Relaxed surfaces of PLa5Se4 (R-3m)

Miller indices refer to the conventional cell with roughly a = 4.3 Å, c = 52.9 Å. A slab's termination, or an adsorbate's site, needn't be the most stable one. Unless it was free, the lattice is the bulk crystal's, which may come from another functional.

A (1 0 -1 10) slab (15 La, 3 P and 12 Se atoms), relaxed in RPBE:
30
Lattice="4.3333 0 0 0 21.7953 0 0 0 21.9422" pbc="T T F"
Se 2.167 2.234 7.707
Se 2.167 6.61 7.727
Se 2.167 19.684 7.728
Se 2.167 10.971 7.767
P 2.167 15.303 7.925
La 0 0.057 8.047
La 0 13.283 8.046
La 0 4.411 8.07
La 0 8.798 8.09
La 0 17.37 8.094
La 2.167 2.242 10.935
Se 0 0.028 10.964
Se 0 4.409 10.966
La 2.167 6.59 10.971
Se 0 8.771 10.977
La 2.167 10.938 11.007
Se 0 13.151 10.979
La 2.167 15.425 10.977
P 0 17.488 10.971
La 2.167 19.55 10.965
La 0 17.605 13.849
La 0 4.381 13.852
La 0 8.769 13.873
La 0 13.123 13.895
La 0 21.692 13.896
P 2.167 19.672 14.017
Se 2.167 2.209 14.175
Se 2.167 6.57 14.216
Se 2.167 10.946 14.236
Se 2.167 15.291 14.215

A (1 0 -1 10) slab with N added as an adsorbate (30 La, 1 N, 6 P and 24 Se atoms), relaxed in RPBE with the first 40 atoms held:
61
Lattice="8.6667 0 0 0 21.7953 0 0 0 21.9422" pbc="T T F"
Se 2.167 2.234 6.457
Se 6.5 2.234 6.457
Se 2.167 6.61 6.477
Se 6.5 6.61 6.477
Se 2.167 10.971 6.517
Se 6.5 10.971 6.517
Se 2.167 19.684 6.478
Se 6.5 19.684 6.478
P 2.167 15.303 6.675
P 6.5 15.303 6.675
La 0 0.057 6.797
La 4.333 0.057 6.797
La 0 4.411 6.82
La 4.333 4.411 6.82
La 0 8.798 6.84
La 4.333 8.798 6.84
La 0 13.283 6.796
La 4.333 13.283 6.796
La 0 17.37 6.844
La 4.333 17.37 6.844
Se 0 0.028 9.714
Se 4.333 0.028 9.714
La 2.167 2.242 9.685
La 6.5 2.242 9.685
Se 0 4.409 9.716
Se 4.333 4.409 9.716
La 2.167 6.59 9.721
La 6.5 6.59 9.721
Se 0 8.771 9.727
Se 4.333 8.771 9.727
Se 0 13.151 9.729
Se 4.333 13.151 9.729
La 2.167 15.425 9.727
La 6.5 15.425 9.727
P 0 17.488 9.721
P 4.333 17.488 9.721
La 2.167 19.55 9.715
La 6.5 19.55 9.715
La 2.167 10.938 9.757
La 6.5 10.938 9.757
La 4.353 4.439 12.597
La 8.647 4.439 12.597
La 0.003 8.78 12.623
La 4.331 8.78 12.623
La 0.009 13.088 12.643
La 4.325 13.088 12.643
La 4.374 17.51 12.6
La 8.626 17.51 12.6
Se 2.167 2.379 12.845
P 2.167 19.461 12.769
P 6.5 19.604 12.759
La 0.158 21.626 12.808
La 4.176 21.626 12.808
Se 6.5 2.221 12.9
Se 2.167 6.594 12.957
Se 6.5 6.609 12.973
Se 2.167 10.933 12.991
Se 6.5 10.937 12.993
Se 2.167 15.238 12.961
Se 6.5 15.232 12.985
N 2.167 20.963 13.684

A (1 0 -1 10) slab with N added as an adsorbate (30 La, 1 N, 6 P and 24 Se atoms), relaxed in RPBE with the first 40 atoms held:
61
Lattice="8.6667 0 0 0 21.7953 0 0 0 21.9422" pbc="T T F"
Se 2.167 2.234 6.457
Se 6.5 2.234 6.457
Se 2.167 6.61 6.477
Se 6.5 6.61 6.477
Se 2.167 10.971 6.517
Se 6.5 10.971 6.517
Se 2.167 19.684 6.478
Se 6.5 19.684 6.478
P 2.167 15.303 6.675
P 6.5 15.303 6.675
La 0 0.057 6.797
La 4.333 0.057 6.797
La 0 4.411 6.82
La 4.333 4.411 6.82
La 0 8.798 6.84
La 4.333 8.798 6.84
La 0 13.283 6.796
La 4.333 13.283 6.796
La 0 17.37 6.844
La 4.333 17.37 6.844
Se 0 0.028 9.714
Se 4.333 0.028 9.714
La 2.167 2.242 9.685
La 6.5 2.242 9.685
Se 0 4.409 9.716
Se 4.333 4.409 9.716
La 2.167 6.59 9.721
La 6.5 6.59 9.721
Se 0 8.771 9.727
Se 4.333 8.771 9.727
Se 0 13.151 9.729
Se 4.333 13.151 9.729
La 2.167 15.425 9.727
La 6.5 15.425 9.727
P 0 17.488 9.721
P 4.333 17.488 9.721
La 2.167 19.55 9.715
La 6.5 19.55 9.715
La 2.167 10.938 9.757
La 6.5 10.938 9.757
La 0.004 4.347 12.606
La 4.329 4.347 12.606
La 4.381 8.646 12.615
La 8.619 8.647 12.615
La 4.372 17.684 12.609
La 8.628 17.684 12.609
La 0.005 21.742 12.642
La 4.328 21.742 12.642
Se 2.167 10.667 12.75
Se 2.166 15.61 12.736
P 2.167 19.723 12.756
P 6.5 19.751 12.762
Se 2.167 2.205 12.933
Se 6.5 2.203 12.924
Se 2.167 6.521 12.951
Se 6.5 6.479 12.978
Se 6.5 10.855 13.032
Se 6.5 15.389 13.064
La 0.372 13.183 13.518
La 3.959 13.183 13.517
N 2.166 13.142 14.605

A (1 0 -1 10) slab with N added as an adsorbate (30 La, 1 N, 6 P and 24 Se atoms), relaxed in RPBE with the first 40 atoms held:
61
Lattice="8.6667 0 0 0 21.7953 0 0 0 21.9422" pbc="T T F"
Se 2.167 2.234 6.457
Se 6.5 2.234 6.457
Se 2.167 6.61 6.477
Se 6.5 6.61 6.477
Se 2.167 10.971 6.517
Se 6.5 10.971 6.517
Se 2.167 19.684 6.478
Se 6.5 19.684 6.478
P 2.167 15.303 6.675
P 6.5 15.303 6.675
La 0 0.057 6.797
La 4.333 0.057 6.797
La 0 4.411 6.82
La 4.333 4.411 6.82
La 0 8.798 6.84
La 4.333 8.798 6.84
La 0 13.283 6.796
La 4.333 13.283 6.796
La 0 17.37 6.844
La 4.333 17.37 6.844
Se 0 0.028 9.714
Se 4.333 0.028 9.714
La 2.167 2.242 9.685
La 6.5 2.242 9.685
Se 0 4.409 9.716
Se 4.333 4.409 9.716
La 2.167 6.59 9.721
La 6.5 6.59 9.721
Se 0 8.771 9.727
Se 4.333 8.771 9.727
Se 0 13.151 9.729
Se 4.333 13.151 9.729
La 2.167 15.425 9.727
La 6.5 15.425 9.727
P 0 17.488 9.721
P 4.333 17.488 9.721
La 2.167 19.55 9.715
La 6.5 19.55 9.715
La 2.167 10.938 9.757
La 6.5 10.938 9.757
N 1.751 15.887 12.152
La -0.001 17.605 12.537
La 0.031 4.334 12.606
La 4.363 4.349 12.608
La 0.095 8.683 12.625
La 4.375 8.671 12.613
La 0.006 21.679 12.648
P 6.513 19.727 12.72
La 4.352 21.605 12.669
La 4.695 12.95 12.823
La 3.782 17.01 12.781
P 2.174 19.6 12.769
Se 2.197 2.166 12.92
Se 6.513 2.168 12.914
Se 6.618 10.746 12.936
Se 2.268 10.924 12.886
Se 6.734 15.221 12.878
Se 2.206 6.496 12.974
Se 6.553 6.514 12.952
La 0.964 13.983 13.003
Se 3.27 14.582 14.76
